Relaxed point defects in Al2SnZnP4 (I-4)

Each is one defect in a periodic cell, named by the atoms that it adds and removes. Nearby atoms may have rearranged, and its site needn't be the most stable one. Unless it was free, the lattice is the bulk crystal's, which may come from another functional.

One interstitial Al atom (Al13P24Sn6Zn6, charge +2, atomic moments summing to 0.4 μB), relaxed in r2SCAN:
49
Lattice="2.7815 -8.3446 -5.5622 2.7815 8.3446 -5.5622 8.3446 -2.7815 5.5622" pbc="T T T"
Zn 8.341 -0.006 -8.319
Al 5.559 2.771 -8.326
Al 5.545 -2.788 -8.223
P 4.087 -4.127 -6.989
P 7.013 -1.446 -6.997
P 4.117 1.413 -7.027
Sn 11.118 -0.002 -5.557
Al 2.781 -8.224 -5.537
Sn 5.557 -5.552 -5.535
Al 8.309 -2.769 -5.544
Sn 5.549 -0.021 -5.548
Al 8.35 2.741 -5.549
P 12.579 -4.174 -4.164
P 4.057 4.149 -4.171
P 4.123 -7.001 -4.069
P 7.025 -4.118 -4.099
P 4.098 -1.473 -4.097
P 9.663 -1.449 -4.106
P 6.999 1.446 -4.097
Zn 5.592 -2.775 -2.792
Al 2.797 -0.009 -2.809
Al 8.309 -0.029 -2.813
Al 8.351 5.559 -2.76
Al 8.301 -5.571 -2.747
Zn 11.036 -2.766 -2.733
Zn 5.56 2.712 -2.749
P 4.303 -4.292 -1.487
P 6.788 4.3 -1.503
P 9.784 -9.796 -1.445
P 6.88 -6.908 -1.425
P 9.777 -4.266 -1.437
P 1.327 -1.35 -1.378
P 6.896 -1.32 -1.439
P 4.188 1.31 -1.435
P 9.788 1.32 -1.398
Al 11.1 2.771 -0.05
Al 11.113 -5.573 0.012
Sn 2.993 -2.817 0.002
Sn 8.329 -2.803 -0.003
Al 11.103 -0.157 -0.005
Al 5.549 -0.008 0
Sn 8.086 2.782 -0.014
P 9.813 -6.922 1.457
P 6.858 -4.229 1.454
P 9.763 -1.37 1.487
P 4.264 -1.314 1.5
P 6.821 1.3 1.513
Zn 8.339 -5.578 2.655
Zn 8.336 0 2.795

One interstitial Sn atom (Al12P24Sn7Zn6, charge +4), loosely relaxed in r2SCAN:
49
Lattice="2.7815 -8.3446 -5.5622 2.7815 8.3446 -5.5622 8.3446 -2.7815 5.5622" pbc="T T T"
Zn 8.348 0.009 -8.29
Al 5.566 2.8 -8.294
Al 5.53 -2.806 -8.188
P 4.077 -4.147 -6.979
P 7.005 -1.441 -7.023
P 4.113 1.418 -7.048
Al 8.281 -2.788 -5.575
Sn 5.536 -0.038 -5.58
Al 2.834 -8.122 -5.496
Sn 5.556 -5.542 -5.518
Al 8.356 2.742 -5.547
P 12.56 -4.17 -4.165
P 9.661 -1.475 -4.168
P 4.074 4.134 -4.166
P 7.027 -4.115 -4.099
P 4.117 -1.486 -4.122
P 6.974 1.434 -4.145
P 4.154 -6.959 -4.006
Al 8.227 -0.117 -2.933
Al 2.864 0.037 -2.905
Zn 5.587 -2.783 -2.8
Al 8.282 -5.574 -2.746
Zn 10.949 -2.694 -2.67
Zn 5.619 2.626 -2.685
Al 8.391 5.571 -2.723
P 4.305 -4.265 -1.464
P 6.806 4.279 -1.52
P 9.805 -9.78 -1.419
P 6.886 -6.907 -1.41
P 9.779 -4.287 -1.448
P 6.884 -1.331 -1.447
P 9.62 1.229 -1.398
P 4.175 1.304 -1.42
P 1.489 -1.228 -1.326
Sn 11.11 2.774 -0.183
Sn 8.345 -8.334 0.012
Al 11.118 -5.574 0.007
Sn 8.328 -2.812 -0.027
Al 11.054 -0.228 -0.005
Al 5.555 -0.017 -0.004
Sn 8.002 2.756 0.028
Sn 3.109 -2.771 0.069
P 9.828 -6.927 1.469
P 6.848 -4.205 1.452
P 9.726 -1.385 1.492
P 6.797 1.267 1.541
P 4.313 -1.272 1.574
Zn 8.331 -5.57 2.544
Zn 8.336 -0.001 2.809

One interstitial Sn atom (Al12P24Sn7Zn6, charge +2), loosely relaxed in r2SCAN:
49
Lattice="2.7815 -8.3446 -5.5622 2.7815 8.3446 -5.5622 8.3446 -2.7815 5.5622" pbc="T T T"
Al 5.59 -0.042 -11.065
Al 5.662 -2.699 -8.264
P 4.187 1.405 -7.097
P 7.037 -1.366 -6.964
P 4.144 -4.098 -6.895
Al 2.934 2.728 -5.708
Sn 5.631 -5.604 -5.503
Al 8.296 -2.712 -5.523
Sn 5.561 0.026 -5.522
Sn 11.066 0.04 -5.487
P 4.147 4.139 -4.15
P 4.121 -7.006 -4.107
P 7.033 -4.096 -4.085
P 12.551 -4.125 -4.094
P 4.119 -1.444 -4.09
P 9.65 -1.442 -4.061
P 7.026 1.47 -4.096
Zn 5.582 -8.302 -2.772
Al 2.823 -5.539 -2.8
Zn 5.567 -2.781 -2.773
Zn 11.101 -2.789 -2.778
Al 8.32 0.005 -2.77
Zn 5.535 2.767 -2.839
Al 8.347 -5.518 -2.736
Al 2.823 -0.03 -2.729
P 6.688 4.43 -1.625
P 4.251 -4.232 -1.455
P 6.889 -1.318 -1.451
P 4.251 1.353 -1.473
P 9.765 1.362 -1.464
P 6.907 -6.869 -1.445
P 9.802 -4.218 -1.425
P 1.332 -1.31 -1.441
P 9.619 -9.952 -1.279
Sn 8.179 3.081 -0.264
Al 5.56 -5.558 -0.002
Sn 8.294 -2.799 -0.013
Sn 2.827 -2.748 -0.03
Al 5.565 0.015 -0.044
Al 11.082 -5.527 0.061
P 9.848 -1.413 1.425
P 4.232 -1.253 1.423
P 6.845 1.457 1.363
P 9.79 -6.887 1.489
P 6.866 -4.225 1.47
Sn 9.498 1.22 1.472
Al 5.512 -2.734 2.689
Zn 8.352 -5.529 2.789
Zn 8.26 -0.281 3.198

One interstitial Sn atom (Al12P24Sn7Zn6, charge +3, atomic moments summing to 0.6 μB), loosely relaxed in r2SCAN:
49
Lattice="2.7815 -8.3446 -5.5622 2.7815 8.3446 -5.5622 8.3446 -2.7815 5.5622" pbc="T T T"
Zn 8.344 0.004 -8.299
Al 5.56 2.787 -8.311
Al 5.54 -2.802 -8.199
P 4.083 -4.138 -6.978
P 7.009 -1.443 -7.012
P 4.106 1.426 -7.044
Al 8.294 -2.787 -5.564
Sn 5.537 -0.024 -5.581
Al 8.35 2.737 -5.552
Al 2.816 -8.16 -5.511
Sn 5.565 -5.55 -5.531
Sn 11.116 0 -5.547
P 7.024 -4.119 -4.099
P 12.517 -4.113 -4.094
P 4.118 -1.476 -4.121
P 9.649 -1.469 -4.142
P 6.979 1.433 -4.137
P 4.124 4.082 -4.108
P 4.147 -6.974 -4.033
Al 8.215 -0.111 -2.895
Al 2.878 0.054 -2.879
Zn 5.575 -2.794 -2.797
Al 8.291 -5.57 -2.742
Zn 10.985 -2.724 -2.7
Zn 5.619 2.672 -2.709
Al 8.378 5.567 -2.733
P 4.293 -4.282 -1.471
P 9.634 1.226 -1.458
P 6.825 4.28 -1.496
P 9.797 -9.783 -1.426
P 6.887 -6.91 -1.416
P 9.771 -4.27 -1.437
P 6.862 -1.349 -1.44
P 1.478 -1.234 -1.4
P 4.212 1.32 -1.422
Sn 11.107 2.778 -0.138
Al 11.115 -5.567 0.007
Sn 3.066 -2.787 0.048
Sn 8.32 -2.807 -0.013
Al 11.066 -0.193 -0.008
Al 5.551 -0.019 0.003
Sn 8.041 2.76 0.025
P 6.843 -4.214 1.45
P 9.824 -6.926 1.457
P 9.74 -1.373 1.487
P 6.805 1.277 1.535
P 4.295 -1.287 1.553
Zn 8.33 -5.575 2.567
Zn 8.338 0.002 2.807

One interstitial Sn atom (Al12P24Sn7Zn6, charge +1, atomic moments summing to 0.5 μB), relaxed in r2SCAN:
49
Lattice="2.7815 -8.3446 -5.5622 2.7815 8.3446 -5.5622 8.3446 -2.7815 5.5622" pbc="T T T"
Al 5.567 -0.05 -11.068
Al 5.652 -2.706 -8.255
P 4.223 1.36 -7.08
P 7.04 -1.377 -6.951
P 4.145 -4.096 -6.917
Al 2.964 2.632 -5.687
Sn 5.611 -5.584 -5.496
Al 2.771 -2.767 -5.491
Al 8.266 -2.691 -5.478
Sn 5.584 0.012 -5.501
Sn 11.089 0.024 -5.494
Al 8.339 2.779 -5.53
P 4.116 4.121 -4.163
P 4.11 -7.016 -4.105
P 7.025 -4.102 -4.051
P 12.539 -4.146 -4.112
P 9.677 -1.462 -4.058
P 4.119 -1.439 -4.065
P 7.042 1.461 -4.044
Zn 5.579 -8.307 -2.766
Al 2.823 -5.553 -2.783
Zn 11.122 -2.826 -2.764
Zn 5.526 2.791 -2.831
Zn 11.131 2.786 -2.75
Al 8.351 -5.535 -2.72
Zn 5.562 -2.778 -2.743
Al 2.814 -0.017 -2.722
Al 8.364 -0.028 -2.743
P 6.526 4.616 -1.703
P 9.906 1.213 -1.467
P 4.247 1.368 -1.462
P 6.899 -6.874 -1.42
P 4.246 -4.241 -1.427
P 9.808 -4.24 -1.399
P 1.324 -1.313 -1.441
P 6.904 -1.329 -1.423
P 9.676 -9.902 -1.328
Sn 8.043 3.107 -0.478
Sn 2.805 -2.754 -0.017
Sn 8.313 -2.815 0.026
Al 5.574 0.036 -0.039
Sn 9.485 1.38 1.273
P 9.841 -1.399 1.448
P 4.228 -1.236 1.397
P 6.829 1.451 1.385
P 9.802 -6.895 1.495
P 6.851 -4.225 1.513
Al 5.498 -2.691 2.703
Zn 8.329 -0.221 3.106

P in place of one Zn atom (Al12P25Sn6Zn5, charge +3), loosely relaxed in r2SCAN:
48
Lattice="2.7815 -8.3446 -5.5622 2.7815 8.3446 -5.5622 8.3446 -2.7815 5.5622" pbc="T T T"
Al 5.529 -2.777 -8.263
P 4.119 1.456 -7.058
P 4.066 -4.133 -7.036
P 7.006 -1.416 -7.014
Sn 5.479 -0.017 -5.582
Sn 11.12 0.011 -5.555
Al 2.79 2.687 -5.563
Sn 5.529 -5.483 -5.543
Al 8.255 -2.763 -5.546
P 4.123 -7.018 -4.143
P 7.018 -4.12 -4.09
P 12.593 -4.139 -4.128
P 4.106 -1.482 -4.117
P 9.644 -1.441 -4.136
P 6.94 1.518 -4.027
P 4.203 4.065 -4.044
Al 2.789 -0.018 -2.858
Zn 5.558 -8.306 -2.779
Al 2.795 -5.559 -2.819
Zn 5.571 -2.778 -2.783
Zn 11.104 -2.801 -2.794
P 5.564 2.793 -2.772
Al 8.315 -5.567 -2.74
Al 8.385 -0.02 -2.697
P 4.242 -4.244 -1.475
P 9.794 -4.247 -1.46
P 6.903 -1.339 -1.452
P 4.3 1.408 -1.518
P 6.836 4.175 -1.516
P 9.733 -9.846 -1.436
P 6.853 -6.889 -1.409
P 1.374 -1.304 -1.438
P 9.865 1.333 -1.424
Al 11.098 -5.58 -0.011
Al 5.578 -5.484 0.001
Sn 8.361 -2.799 -0.012
Sn 2.874 -2.746 -0.041
Al 5.645 -0.003 0
Sn 8.365 2.698 0.041
P 4.233 -1.272 1.436
P 9.796 -6.899 1.454
P 6.913 -4.226 1.464
P 9.785 -1.344 1.462
P 6.864 1.331 1.488
Al 5.57 -2.755 2.686
Zn 8.393 -5.545 2.78
Zn 8.297 -0.057 2.788
Al 8.343 -2.787 5.548

P in place of one Sn atom (Al12P25Sn5Zn6, charge +1), loosely relaxed in r2SCAN:
48
Lattice="2.7815 -8.3446 -5.5622 2.7815 8.3446 -5.5622 8.3446 -2.7815 5.5622" pbc="T T T"
Al 5.525 -2.74 -8.318
Zn 8.306 0.027 -8.306
Al 5.613 2.745 -8.323
P 4.114 -4.11 -7.016
P 6.87 -1.307 -6.857
P 4.259 1.326 -6.867
Sn 5.574 -5.554 -5.563
Al 2.828 -2.765 -5.569
P 5.57 0.019 -5.574
Al 8.3 2.754 -5.615
Al 8.338 -2.763 -5.525
Al 2.771 2.751 -5.53
P 4.279 -1.286 -4.265
P 6.868 1.304 -4.249
P 4.113 -7.017 -4.134
P 7.028 -4.116 -4.098
P 12.591 -4.109 -4.142
P 9.718 -1.45 -4.08
P 4.081 4.154 -4.102
Al 8.356 -5.57 -2.777
Zn 5.592 -2.74 -2.82
Al 2.823 0.03 -2.82
Al 8.311 -0.045 -2.8
Zn 5.518 2.752 -2.823
Al 8.32 5.554 -2.783
Zn 11.173 -2.817 -2.738
P 9.787 -9.811 -1.467
P 4.234 -4.199 -1.482
P 1.362 -1.321 -1.511
P 9.787 1.297 -1.486
P 6.853 4.229 -1.481
P 6.907 -6.893 -1.447
P 9.794 -4.25 -1.432
P 6.871 -1.325 -1.428
P 4.234 1.319 -1.443
Sn 8.38 -8.334 0.006
Sn 2.77 -2.766 -0.011
Sn 8.309 -2.816 0.009
Al 5.538 -0.003 0.029
Sn 8.334 2.773 -0.014
P 9.85 -6.902 1.487
P 6.831 -4.279 1.457
P 9.773 -1.355 1.455
P 4.191 -1.332 1.489
P 6.888 1.332 1.455
Zn 8.345 -5.576 2.77
Zn 8.337 -0.005 2.782
Al 8.363 -2.784 5.519

Zn in place of one P atom (Al12P23Sn6Zn7, charge +1), loosely relaxed in r2SCAN:
48
Lattice="2.7815 -8.3446 -5.5622 2.7815 8.3446 -5.5622 8.3446 -2.7815 5.5622" pbc="T T T"
Al 5.55 -2.824 -8.357
Al 5.352 2.827 -8.215
Zn 8.556 -0.201 -8.144
P 4.179 -4.128 -6.973
P 6.967 -1.443 -7.034
P 4.027 1.405 -6.972
Al 2.852 -2.769 -5.575
Al 8.394 -2.735 -5.598
Sn 5.531 5.543 -5.597
Sn 5.721 -5.534 -5.494
Sn 5.555 0.015 -5.533
Zn 4.115 -7.039 -4.194
P 12.473 -4.223 -4.086
P 7.135 -4.009 -4.116
P 4.11 -1.429 -4.081
P 9.694 -1.411 -4.139
P 7.036 1.46 -4.127
P 4.104 4.108 -4.138
Al 8.388 -5.52 -2.818
Zn 5.591 -2.777 -2.809
Zn 11.081 -2.805 -2.806
Al 8.348 0 -2.801
Al 2.806 0.055 -2.759
Zn 5.591 2.805 -2.825
P 9.79 -9.774 -1.461
P 6.909 -6.834 -1.496
P 4.218 -4.268 -1.517
P 6.911 -1.331 -1.464
P 9.786 1.33 -1.468
P 4.309 1.364 -1.491
P 6.9 4.261 -1.487
P 9.814 -4.252 -1.431
P 1.332 -1.263 -1.423
Sn 8.352 -8.313 -0.012
Al 5.544 -5.565 -0.024
Sn 8.366 -2.773 -0.008
Al 5.58 0.012 -0.046
Al 11.074 0.006 0.016
Sn 8.273 2.731 -0.03
Al 10.894 5.418 0.003
P 9.819 -6.873 1.422
P 6.891 -4.225 1.416
P 4.231 -1.344 1.382
P 9.787 -1.327 1.472
P 6.867 1.296 1.467
Zn 8.331 -5.524 2.806
Al 5.58 -2.783 2.763
Zn 8.384 0.031 2.813

Zn in place of one P atom (Al12P23Sn6Zn7, charge +3), relaxed in r2SCAN:
48
Lattice="2.7815 -8.3446 -5.5622 2.7815 8.3446 -5.5622 8.3446 -2.7815 5.5622" pbc="T T T"
Al 5.576 -2.791 -8.385
Zn 8.618 -0.225 -8.065
Al 5.355 3.017 -8.098
P 4.113 -4.118 -7.037
P 6.961 -1.437 -7.018
P 4.082 1.421 -7.02
Sn 5.736 -5.442 -5.711
Al 8.352 -2.761 -5.576
Al 2.814 -2.747 -5.595
Sn 5.56 0.036 -5.525
Sn 11.111 -0.011 -5.536
Al 8.325 2.785 -5.526
Sn 5.552 5.56 -5.523
P 7.02 -4.091 -4.082
P 12.566 -4.112 -4.1
P 4.117 -1.443 -4.124
P 9.651 -1.434 -4.106
P 7.011 1.462 -4.077
P 4.102 4.096 -4.119
Zn 4.136 -7.136 -3.998
Al 8.379 -5.557 -2.798
Zn 11.085 -2.777 -2.814
Zn 5.561 -2.736 -2.787
Al 2.785 0.011 -2.838
Al 8.335 0.005 -2.768
Zn 5.572 2.818 -2.779
Zn 11.097 2.769 -2.799
P 9.78 -9.747 -1.493
P 9.809 -4.236 -1.472
P 1.387 -1.354 -1.492
P 6.905 -1.331 -1.457
P 4.255 1.28 -1.474
P 9.798 1.33 -1.462
P 6.89 4.262 -1.456
P 6.911 -6.835 -1.433
P 4.263 -4.201 -1.434
Al 10.883 5.305 -0.28
Sn 8.357 -2.786 -0.024
Al 5.615 0.001 -0.013
Al 11.093 0.003 -0.002
Sn 8.319 2.766 -0.033
P 9.828 -6.886 1.399
P 6.901 -4.218 1.439
P 4.249 -1.317 1.422
P 9.792 -1.339 1.435
P 6.898 1.337 1.449
Zn 8.37 0.004 2.736
Al 5.567 -2.794 2.77

Zn in place of one P atom (Al12P23Sn6Zn7, charge -1), loosely relaxed in r2SCAN:
48
Lattice="2.7815 -8.3446 -5.5622 2.7815 8.3446 -5.5622 8.3446 -2.7815 5.5622" pbc="T T T"
Al 5.532 -2.759 -8.394
Zn 8.391 0.033 -8.1
Al 5.669 2.689 -8.124
P 4.158 -4.091 -7.042
P 6.974 -1.45 -7.008
P 4.057 1.453 -6.947
Al 2.83 -2.829 -5.565
Al 8.359 -2.768 -5.569
Sn 5.567 -5.625 -5.53
Sn 5.54 0.003 -5.537
Zn 3.983 -7.088 -4.166
P 12.536 -4.135 -4.188
P 7.073 -4.078 -4.137
P 4.109 -1.463 -4.1
P 9.689 -1.437 -4.122
P 7.042 1.449 -4.125
P 4.096 4.142 -4.133
Al 8.366 -5.529 -2.812
Zn 5.592 -2.801 -2.798
Zn 11.144 -2.797 -2.795
Al 2.797 0.007 -2.789
Al 8.344 -0.013 -2.79
Zn 5.574 2.8 -2.828
P 1.317 -1.368 -1.559
P 9.757 -9.791 -1.526
P 4.277 1.344 -1.526
P 9.778 1.319 -1.469
P 6.881 4.272 -1.499
P 6.967 -6.826 -1.393
P 9.826 -4.261 -1.434
P 4.253 -4.18 -1.374
P 6.897 -1.331 -1.446
Sn 8.42 -8.356 0.022
Al 5.582 -5.532 0.025
Sn 8.365 -2.782 -0.005
Sn 2.738 -2.724 -0.017
Al 5.532 0.023 -0.041
Al 11.084 0.014 0.022
Sn 8.291 2.773 -0.031
P 4.14 -1.224 1.444
P 6.855 1.319 1.43
P 9.937 -7.008 1.487
P 6.902 -4.206 1.468
P 9.785 -1.324 1.47
Zn 8.382 -5.644 2.727
Al 5.515 -2.722 2.733
Zn 8.344 0.039 2.79
Al 8.29 -2.851 5.437

Zn in place of one P atom (Al12P23Sn6Zn7, charge -3), loosely relaxed in r2SCAN:
48
Lattice="2.7815 -8.3446 -5.5622 2.7815 8.3446 -5.5622 8.3446 -2.7815 5.5622" pbc="T T T"
Al 5.539 -2.742 -8.344
P 4.146 -4.079 -7.019
P 7.044 -1.476 -7.003
P 4.049 1.508 -6.975
Al 2.819 -2.786 -5.58
Sn 5.576 0.03 -5.62
Al 8.343 -2.79 -5.537
Sn 5.406 -5.753 -5.371
P 12.603 -4.077 -4.171
P 7.053 -4.132 -4.131
P 4.139 -1.424 -4.141
P 9.697 -1.423 -4.131
P 7.035 1.464 -4.139
P 4.091 4.156 -4.117
Zn 4.004 -7.193 -3.871
Zn 5.658 -8.421 -2.795
Al 2.771 -5.552 -2.783
Al 8.315 -5.574 -2.793
Zn 5.583 -2.822 -2.809
Zn 11.147 -2.776 -2.795
Al 2.817 0.009 -2.783
Al 8.36 0.007 -2.808
Zn 5.554 2.787 -2.796
P 9.789 -9.806 -1.499
P 6.912 -6.937 -1.457
P 9.807 -4.255 -1.464
P 1.321 -1.318 -1.52
P 6.91 -1.319 -1.476
P 4.24 1.347 -1.469
P 6.899 4.258 -1.473
P 4.196 -4.22 -1.443
P 9.767 1.348 -1.445
Al 5.562 -5.576 -0.069
Sn 8.434 -8.305 0.015
Sn 8.36 -2.782 -0.019
Sn 2.781 -2.727 -0.015
Al 5.542 0.004 -0.047
Al 11.083 0.019 0.031
Al 0.058 0.056 -0.036
Sn 8.309 2.802 0.037
P 6.882 -4.253 1.404
P 4.31 -1.362 1.436
P 6.847 1.31 1.437
P 9.836 -6.819 1.494
P 9.779 -1.327 1.477
Al 5.587 -2.793 2.744
Zn 8.333 -5.557 2.755
Zn 8.338 0.046 2.811

Zn in place of one P atom (Al12P23Sn6Zn7, charge +2, atomic moments summing to 0.5 μB), loosely relaxed in r2SCAN:
48
Lattice="2.7815 -8.3446 -5.5622 2.7815 8.3446 -5.5622 8.3446 -2.7815 5.5622" pbc="T T T"
Al 5.565 -2.802 -8.365
Zn 8.584 -0.216 -8.089
Al 5.365 2.928 -8.133
P 4.133 -4.115 -7.022
P 6.966 -1.446 -7.014
P 4.053 1.415 -6.988
Sn 5.678 -5.509 -5.607
Al 2.827 -2.759 -5.595
Al 8.362 -2.764 -5.578
Sn 5.548 5.555 -5.551
Sn 5.558 0.024 -5.526
Sn 11.123 0.002 -5.547
Al 8.332 2.784 -5.55
Zn 4.136 -7.09 -4.071
P 12.527 -4.157 -4.096
P 7.061 -4.068 -4.105
P 4.11 -1.441 -4.108
P 9.664 -1.429 -4.119
P 7.03 1.458 -4.105
P 4.104 4.109 -4.122
Al 8.376 -5.539 -2.81
Zn 5.582 -2.757 -2.805
Zn 11.083 -2.785 -2.809
Al 2.805 0.035 -2.806
Al 8.341 0.003 -2.779
Zn 5.587 2.811 -2.807
Zn 11.114 2.779 -2.785
P 9.793 -9.756 -1.477
P 6.914 -6.837 -1.456
P 4.251 -4.223 -1.465
P 9.805 -4.241 -1.456
P 1.371 -1.316 -1.469
P 6.902 -1.328 -1.459
P 4.279 1.334 -1.494
P 9.795 1.331 -1.46
P 6.895 4.266 -1.474
Al 10.894 5.34 -0.174
Sn 8.361 -2.774 -0.02
Al 5.588 0.017 -0.038
Al 11.087 0.007 0.013
Sn 8.297 2.757 -0.032
P 9.836 -6.891 1.41
P 6.905 -4.22 1.432
P 4.242 -1.322 1.408
P 6.878 1.325 1.448
P 9.788 -1.332 1.455
Al 5.577 -2.786 2.769
Zn 8.369 0.026 2.757

Zn in place of one P atom (Al12P23Sn6Zn7, charge -2, atomic moments summing to 0.4 μB), loosely relaxed in r2SCAN:
48
Lattice="2.7815 -8.3446 -5.5622 2.7815 8.3446 -5.5622 8.3446 -2.7815 5.5622" pbc="T T T"
Al 5.536 -2.75 -8.366
Al 5.603 2.749 -8.253
Zn 8.427 -0.035 -8.224
P 4.143 -4.083 -7.033
P 7.01 -1.468 -6.999
P 4.051 1.488 -6.967
Al 2.818 -2.8 -5.573
Al 8.353 -2.784 -5.553
Sn 5.558 0.023 -5.587
Sn 5.48 -5.674 -5.462
P 12.567 -4.11 -4.176
P 7.06 -4.1 -4.131
P 4.124 -1.437 -4.125
P 9.692 -1.429 -4.129
P 7.039 1.457 -4.136
P 4.09 4.151 -4.128
Zn 4.02 -7.159 -3.999
Al 8.337 -5.551 -2.802
Zn 5.585 -2.801 -2.801
Zn 11.145 -2.784 -2.798
Al 2.808 0.007 -2.783
Al 8.353 0 -2.801
Zn 5.563 2.795 -2.819
P 9.778 -9.806 -1.501
P 9.813 -4.254 -1.454
P 1.323 -1.35 -1.535
P 6.904 -1.319 -1.461
P 4.26 1.348 -1.498
P 9.77 1.335 -1.455
P 6.892 4.261 -1.487
P 6.94 -6.883 -1.421
P 4.219 -4.199 -1.417
Sn 8.425 -8.332 0.016
Al 5.569 -5.55 -0.027
Sn 8.362 -2.78 -0.015
Sn 2.767 -2.726 -0.012
Al 5.536 0.012 -0.041
Al 11.081 0.016 0.026
Sn 8.297 2.784 0.006
P 6.894 -4.23 1.433
P 4.24 -1.305 1.449
P 6.849 1.311 1.438
P 9.867 -6.901 1.486
P 9.782 -1.329 1.474
Zn 8.351 -5.597 2.74
Al 5.56 -2.765 2.742
Zn 8.337 0.034 2.802
Al 8.355 -2.795 5.492

Zn in place of one Sn atom (Al12P24Sn5Zn7, charge -2), relaxed in r2SCAN:
48
Lattice="2.7815 -8.3446 -5.5622 2.7815 8.3446 -5.5622 8.3446 -2.7815 5.5622" pbc="T T T"
Al 5.563 -0.009 -11.112
Al 5.612 -2.753 -8.298
Zn 8.301 -0.05 -8.295
Al 5.516 2.745 -8.293
P 4.11 -4.099 -7.013
P 6.943 -1.405 -6.94
P 4.179 1.399 -6.942
Sn 5.56 -5.566 -5.562
Al 8.302 -2.746 -5.603
Zn 5.56 -0.004 -5.571
Sn 11.116 0.008 -5.551
Al 2.823 2.741 -5.603
Sn 5.563 5.545 -5.564
Al 2.822 -2.74 -5.525
Al 8.291 2.734 -5.528
P 4.165 -1.377 -4.184
P 6.956 1.367 -4.188
P 4.099 -7.008 -4.1
P 7.019 -4.112 -4.109
P 12.586 -4.118 -4.09
P 9.657 -1.451 -4.114
P 4.093 4.115 -4.109
Al 8.339 -5.559 -2.777
Zn 5.51 -2.746 -2.818
Al 2.819 -0.046 -2.83
Al 8.309 0.042 -2.833
Zn 5.609 2.741 -2.838
Zn 11.129 2.772 -2.78
Al 8.341 5.552 -2.783
Zn 11.157 -2.722 -2.746
P 6.888 -6.884 -1.453
P 4.235 -4.247 -1.457
P 9.801 -4.239 -1.456
P 1.338 -1.316 -1.452
P 6.895 -1.318 -1.466
P 4.226 1.322 -1.464
P 9.791 1.307 -1.451
P 6.884 4.237 -1.454
P 9.789 -9.807 -1.445
Sn 8.346 -2.776 -0.01
Al 5.555 -0.006 -0.014
Sn 8.358 2.791 -0.006
P 9.819 -6.898 1.449
P 6.882 -4.235 1.441
P 6.884 1.337 1.444
P 4.235 -1.334 1.455
P 9.808 -1.337 1.451
Zn 8.352 -0.006 2.78

Zn in place of one Sn atom (Al12P24Sn5Zn7, charge -1, atomic moments summing to 0.6 μB), relaxed in r2SCAN:
48
Lattice="2.7815 -8.3446 -5.5622 2.7815 8.3446 -5.5622 8.3446 -2.7815 5.5622" pbc="T T T"
Al 5.565 -0.005 -11.118
Al 5.6 -2.754 -8.3
Zn 8.304 -0.044 -8.304
Al 5.533 2.749 -8.3
P 4.11 -4.103 -7.023
P 6.943 -1.393 -6.957
P 4.175 1.393 -6.968
Sn 5.561 -5.564 -5.57
Al 8.297 -2.742 -5.584
Al 2.826 2.732 -5.578
Sn 5.564 5.549 -5.563
Al 2.82 -2.75 -5.53
Zn 5.559 -0.005 -5.547
Al 8.301 2.74 -5.532
P 4.164 -1.373 -4.2
P 6.958 1.369 -4.2
P 4.108 -7.008 -4.111
P 7.009 -4.107 -4.112
P 12.583 -4.116 -4.104
P 9.656 -1.438 -4.114
P 4.105 4.112 -4.108
Al 8.336 -5.558 -2.774
Zn 5.512 -2.743 -2.807
Al 2.82 -0.05 -2.811
Al 8.307 0.044 -2.807
Zn 5.606 2.741 -2.823
Zn 11.129 2.773 -2.778
Al 8.339 5.555 -2.775
Zn 11.151 -2.739 -2.749
P 6.885 -6.887 -1.46
P 4.238 -4.238 -1.462
P 9.797 -4.238 -1.46
P 1.336 -1.323 -1.454
P 6.892 -1.32 -1.462
P 4.232 1.321 -1.467
P 9.805 1.307 -1.451
P 6.879 4.235 -1.456
P 9.79 -9.803 -1.449
Sn 8.339 -8.332 0.006
Sn 8.343 -2.782 -0.006
Al 5.553 -0.004 -0.007
Sn 8.354 2.785 -0.001
P 9.814 -6.896 1.449
P 6.88 -4.234 1.443
P 6.885 1.336 1.446
P 4.235 -1.336 1.455
P 9.809 -1.347 1.452
Zn 8.351 -0.008 2.782

Al in place of one P atom (Al13P23Sn6Zn6, charge -2), relaxed in r2SCAN:
48
Lattice="2.7815 -8.3446 -5.5622 2.7815 8.3446 -5.5622 8.3446 -2.7815 5.5622" pbc="T T T"
Al 5.555 -2.749 -8.355
Zn 8.455 -0.082 -8.291
Al 5.531 2.827 -8.305
P 4.139 -4.07 -7.034
P 7.037 -1.487 -6.989
P 4.058 1.49 -6.973
Al 2.809 -2.78 -5.577
Sn 5.576 0.019 -5.597
Sn 5.499 -5.628 -5.486
Al 8.351 -2.791 -5.536
P 12.572 -4.113 -4.162
P 7.053 -4.113 -4.114
P 4.127 -1.429 -4.128
P 9.697 -1.429 -4.123
P 7.038 1.456 -4.131
P 4.097 4.143 -4.119
Al 4.097 -7.148 -3.956
Al 8.323 -5.574 -2.785
Zn 5.578 -2.797 -2.792
Zn 11.142 -2.781 -2.792
Al 2.802 0.009 -2.783
Al 8.358 0.001 -2.8
Zn 5.57 2.788 -2.805
P 9.766 -9.805 -1.509
P 9.801 -4.248 -1.462
P 1.32 -1.343 -1.526
P 6.905 -1.312 -1.463
P 4.249 1.35 -1.484
P 6.896 4.252 -1.468
P 6.927 -6.922 -1.429
P 4.21 -4.204 -1.428
P 9.775 1.335 -1.448
Sn 8.42 -8.322 0.018
Al 5.563 -5.57 -0.045
Sn 8.355 -2.779 -0.015
Sn 2.774 -2.734 -0.007
Al 5.538 0.008 -0.032
Al 11.088 0.008 0.03
Sn 8.306 2.778 0.015
P 6.884 -4.243 1.414
P 4.285 -1.357 1.44
P 6.853 1.316 1.443
P 9.82 -6.836 1.474
P 9.776 -1.328 1.477
Zn 8.323 -5.571 2.745
Al 5.568 -2.796 2.739
Zn 8.337 0.034 2.806
Al 8.33 -2.788 5.48
